Relaxed crystal structures

Au3HfTe4 (P-43m), relaxed in r2SCAN+rVV10:
{"group": "P-43m", "cell": {"a": 6.151}, "sites": [["Au", "3c", 0, 0.5, 0.5], ["Hf", "1b", 0.5, 0.5, 0.5], ["Te", "4e", 0.2335, 0.2335, 0.2335]]}

Ag3ZrTe4 (P-43m), relaxed in r2SCAN+rVV10:
{"group": "P-43m", "cell": {"a": 6.327}, "sites": [["Ag", "3c", 0, 0.5, 0.5], ["Zr", "1b", 0.5, 0.5, 0.5], ["Te", "4e", 0.2435, 0.2435, 0.2435]]}

Ag3HfTe4 (P-43m), relaxed in r2SCAN+rVV10:
{"group": "P-43m", "cell": {"a": 6.323}, "sites": [["Ag", "3c", 0, 0.5, 0.5], ["Hf", "1b", 0.5, 0.5, 0.5], ["Te", "4e", 0.2449, 0.2449, 0.2449]]}
